Relaxed structures: Cmcm ZrSi2(001) on I4/mmm HfH2(101)

4 cells of ZrSi2(001) on 11 of HfH2(101), with [3-10] along [1-5-1]; the film is strained by −0.5% and −3.5% in the plane and +1.1% along its normal. The learned potential PET-MAD placed the film on the substrate, for up to three pairs of terminations. DFT then relaxed up to 6 Å on each side of the interface, with the rest of the substrate held and the rest of the film rigid, and the same atoms of each slab alone.

The interface (88 H, 44 Hf, 56 Si and 28 Zr atoms), relaxed in r2SCAN+rVV10:
216
Lattice="-2.2304 -8.7769 0 11.191 -2.9256 0 0 0 35.84" pbc="T T F"
H 6.695 -10.287 6.57
H -1.241 -7.361 6.57
H 2.014 -7.361 6.57
H 5.269 -7.361 6.57
H 8.524 -7.361 6.57
H 0.588 -4.435 6.57
H 3.843 -4.435 6.57
H 7.097 -4.435 6.57
H 10.352 -4.435 6.57
H 2.416 -1.51 6.57
H 5.671 -1.51 6.57
Hf 1.84 -9.292 7.381
Hf 5.095 -9.292 7.381
Hf 8.35 -9.292 7.381
Hf 0.414 -6.366 7.381
Hf 3.669 -6.366 7.381
Hf 6.924 -6.366 7.381
Hf 10.179 -6.366 7.381
Hf 2.243 -3.441 7.381
Hf 5.497 -3.441 7.381
Hf 8.752 -3.441 7.381
Hf 0.816 -0.515 7.381
H 8.131 -11.191 8.067
H 0.194 -8.266 8.067
H 3.449 -8.266 8.067
H 6.704 -8.266 8.067
H -1.232 -5.34 8.067
H 2.023 -5.34 8.067
H 5.278 -5.34 8.067
H 8.533 -5.34 8.067
H 0.596 -2.415 8.067
H 3.851 -2.415 8.067
H 7.106 -2.415 8.067
H 1.609 -9.146 9.398
H 4.864 -9.146 9.398
H 8.119 -9.146 9.398
H 0.183 -6.221 9.398
H 3.438 -6.221 9.398
H 6.693 -6.221 9.398
H 9.948 -6.221 9.398
H 2.011 -3.295 9.398
H 5.266 -3.295 9.398
H 8.521 -3.295 9.398
H 0.585 -0.37 9.398
Hf 7.916 -11.054 10.134
Hf -0.02 -8.129 10.134
Hf 3.235 -8.129 10.134
Hf 6.49 -8.129 10.134
Hf 9.745 -8.129 10.134
Hf 1.809 -5.203 10.134
Hf 5.064 -5.203 10.134
Hf 8.318 -5.203 10.134
Hf 0.382 -2.277 10.134
Hf 3.637 -2.277 10.134
Hf 6.892 -2.277 10.134
H 3.039 -10.038 10.803
H 6.294 -10.038 10.803
H -1.643 -7.113 10.803
H 1.612 -7.113 10.803
H 4.867 -7.113 10.803
H 8.122 -7.113 10.803
H 0.186 -4.187 10.803
H 3.441 -4.187 10.803
H 6.696 -4.187 10.803
H 9.95 -4.187 10.803
H 2.014 -1.261 10.803
H 7.72 -10.934 12.196
H -0.213 -7.992 12.161
H 3.028 -8.011 12.156
H 6.293 -8.007 12.155
H 9.547 -8.012 12.154
H 1.609 -5.074 12.168
H 4.88 -5.074 12.175
H 8.131 -5.08 12.178
H 3.393 -2.174 12.165
H 6.663 -2.176 12.168
H 0.167 -2.141 12.163
Hf 2.769 -9.928 12.815
Hf 6.048 -9.939 12.813
Hf 4.654 -6.974 12.837
Hf 7.914 -6.979 12.848
Hf -0.035 -4.037 12.831
Hf 1.759 -1.105 12.842
Hf 9.347 -9.915 12.852
Hf 1.411 -6.975 12.855
Hf 3.232 -4.072 12.866
Hf 6.502 -4.069 12.898
Hf 9.73 -4.049 12.892
H 4.446 -8.927 13.432
H 1.194 -8.905 13.531
H 7.717 -8.939 13.497
H -0.199 -5.961 13.501
H 6.313 -5.999 13.548
H 1.627 -3.042 13.502
H 3.064 -5.993 13.597
H 9.558 -5.965 13.555
H 4.893 -3.071 13.564
H 8.138 -3.044 13.609
H 0.177 -0.108 13.63
H 2.595 -9.96 14.825
H 5.905 -9.814 14.794
H -0.058 -3.899 14.843
H 9.249 -9.808 14.915
H 4.551 -6.972 14.889
H 7.859 -6.957 14.854
H 1.271 -6.836 14.908
H 6.404 -4.157 14.905
H 3.285 -4.085 14.865
H 1.693 -1.084 14.926
H 9.681 -3.986 15.005
H 7.459 -10.836 15.356
Hf 4.204 -8.969 15.429
Hf 7.52 -8.91 15.54
Hf 1.031 -8.747 15.591
Hf 9.458 -5.855 15.644
Hf -0.342 -5.756 15.575
Hf 1.732 -3.068 15.554
H 6.564 -2.096 15.646
Hf 6.26 -6.083 15.7
Hf 2.978 -5.945 15.737
Hf 4.934 -3.096 15.679
H 2.712 -7.851 15.806
Hf 0.132 -0.034 15.828
H 1.348 -4.919 16.135
H 7.835 -4.945 16.082
H 5.856 -8.06 16.244
H 9.154 -7.822 16.215
H -0.466 -7.648 16.237
H 4.707 -5.05 16.235
H 3.354 -1.911 16.2
Hf 8.217 -2.974 16.281
H 0.111 -2.155 16.304
Si 7.747 -10.207 17.938
Si 3.022 -4.142 17.883
Si 2.603 -7.752 18.007
Si 6.319 -2.916 18.075
Zr 5.264 -8.854 18.181
Zr 8.488 -7.475 18.199
Si -0.197 -5.871 18.204
Si 9.265 -4.736 18.176
Zr 0.504 -3.042 18.243
Zr 3.918 -1.557 18.2
Si 1.427 -0.401 18.227
Si 5.997 -6.179 18.366
Zr 8.435 -2.835 19.936
Si 3.71 -10.264 19.964
Si 7.11 -8.868 19.994
Si 0.928 -8.395 19.961
Si 4.309 -6.975 19.965
Zr 1.822 -5.755 19.966
Si 7.641 -5.514 20.005
Si -0.778 -4.486 20.034
Si 2.538 -2.998 19.989
Si -0.253 -1.109 19.98
Zr -1.584 -7.242 20.068
Zr 5.084 -4.282 20.062
Si 2.586 -7.693 21.849
Si 9.297 -4.752 21.845
Zr 3.967 -1.571 21.847
Si 7.631 -10.252 21.859
Si -0.756 -9.153 21.864
Zr 5.099 -8.895 21.857
Zr 8.45 -7.439 21.879
Si 5.934 -6.237 21.858
Si -0.162 -5.86 21.87
Si 3.149 -4.372 21.86
Zr 0.599 -3.039 21.866
Si 6.521 -2.904 21.85
Si 3.691 -10.279 23.715
Si 7.046 -8.816 23.715
Si 0.914 -8.429 23.713
Zr -1.583 -7.236 23.716
Si 4.27 -6.966 23.713
Zr 1.772 -5.773 23.716
Si 7.625 -5.503 23.713
Si -0.789 -4.428 23.715
Zr 5.127 -4.31 23.716
Si 2.566 -2.965 23.715
Zr 8.483 -2.848 23.716
Si -0.21 -1.115 23.713
Si -0.777 -9.148 25.529
Zr 5.078 -8.87 25.543
Si 2.579 -7.685 25.529
Zr 8.434 -7.407 25.543
Si 5.934 -6.222 25.529
Si 9.289 -4.759 25.529
Zr 0.598 -3.019 25.543
Zr 3.953 -1.556 25.543
Si 7.649 -10.238 25.566
Si -0.186 -5.849 25.566
Si 3.169 -4.386 25.566
Si 6.524 -2.924 25.566
Si 3.703 -10.304 27.418
Si 7.059 -8.842 27.418
Zr -1.588 -7.224 27.441
Zr 1.768 -5.762 27.441
Si -0.777 -4.453 27.418
Zr 5.123 -4.299 27.441
Si 2.578 -2.99 27.418
Zr 8.478 -2.836 27.441
Si 0.918 -8.442 27.451
Si 4.274 -6.979 27.451
Si 7.629 -5.517 27.451
Si -0.207 -1.128 27.451
Si 2.598 -7.734 29.13
Si 5.953 -6.272 29.13
Si 9.308 -4.809 29.13
Si 1.472 -0.42 29.13
Zr 5.095 -8.901 29.212
Zr 8.45 -7.438 29.212
Zr 0.614 -3.05 29.212
Zr 3.97 -1.587 29.212
Si 7.582 -10.057 29.389
Si -0.254 -5.669 29.389
Si 3.102 -4.206 29.389
Si 6.457 -2.743 29.389

The strained slab of Cmcm ZrSi2(001) alone (56 Si and 28 Zr atoms), relaxed in r2SCAN+rVV10:
84
Lattice="-2.2304 -8.7769 0 11.191 -2.9256 0 0 0 25.6" pbc="T T F"
Si 7.64 -10.114 7.147
Si -0.196 -5.726 7.147
Si 3.159 -4.263 7.147
Si 6.515 -2.8 7.147
Zr 5.148 -8.96 7.284
Zr 8.504 -7.497 7.284
Zr 0.668 -3.109 7.284
Zr 4.023 -1.646 7.284
Si 2.655 -7.788 7.356
Si 6.01 -6.325 7.356
Si 9.365 -4.862 7.356
Si 1.53 -0.474 7.356
Si 0.972 -8.49 9.038
Si 4.327 -7.027 9.038
Si 7.682 -5.564 9.038
Si -0.153 -1.175 9.038
Si 3.739 -10.334 9.086
Si 7.094 -8.871 9.086
Zr -1.547 -7.259 9.06
Zr 1.808 -5.796 9.06
Si -0.742 -4.483 9.086
Zr 5.164 -4.333 9.06
Si 2.614 -3.02 9.086
Zr 8.519 -2.87 9.06
Si 7.696 -10.283 10.938
Si -0.139 -5.894 10.937
Si 3.216 -4.432 10.938
Si 6.571 -2.969 10.938
Zr 5.135 -8.942 10.954
Si 2.631 -7.738 10.95
Zr 8.491 -7.479 10.954
Si 5.987 -6.275 10.95
Si 9.342 -4.812 10.95
Zr 0.655 -3.091 10.954
Zr 4.01 -1.628 10.954
Si 1.506 -0.424 10.95
Si 3.737 -10.33 12.802
Si 7.093 -8.867 12.802
Si 0.961 -8.479 12.8
Zr -1.537 -7.287 12.803
Si 4.316 -7.016 12.8
Zr 1.818 -5.824 12.803
Si 7.671 -5.554 12.8
Si -0.743 -4.478 12.802
Zr 5.174 -4.361 12.803
Si 2.612 -3.015 12.802
Zr 8.529 -2.898 12.803
Si -0.164 -1.165 12.8
Zr 5.125 -8.921 14.63
Si 2.625 -7.736 14.617
Zr 8.48 -7.458 14.63
Si 5.98 -6.273 14.617
Si 9.336 -4.81 14.617
Zr 0.644 -3.069 14.63
Zr 4 -1.606 14.63
Si 1.5 -0.421 14.617
Si 7.696 -10.288 14.653
Si -0.14 -5.9 14.653
Si 3.215 -4.437 14.653
Si 6.571 -2.974 14.653
Si 7.105 -8.892 16.505
Si 0.964 -8.493 16.539
Zr -1.541 -7.275 16.529
Si 4.32 -7.03 16.539
Zr 1.814 -5.812 16.529
Si 7.675 -5.567 16.539
Si -0.731 -4.504 16.505
Zr 5.169 -4.349 16.529
Si 2.625 -3.041 16.505
Zr 8.525 -2.887 16.529
Si 5.98 -1.578 16.505
Si -0.161 -1.179 16.539
Si 2.644 -7.785 18.217
Si 5.999 -6.322 18.217
Si 9.354 -4.859 18.217
Si 1.519 -0.471 18.217
Zr 5.141 -8.951 18.3
Zr 8.496 -7.489 18.3
Zr 0.661 -3.1 18.3
Zr 4.016 -1.637 18.3
Si 7.629 -10.108 18.477
Si -0.207 -5.719 18.477
Si 3.148 -4.256 18.477
Si 6.504 -2.794 18.477
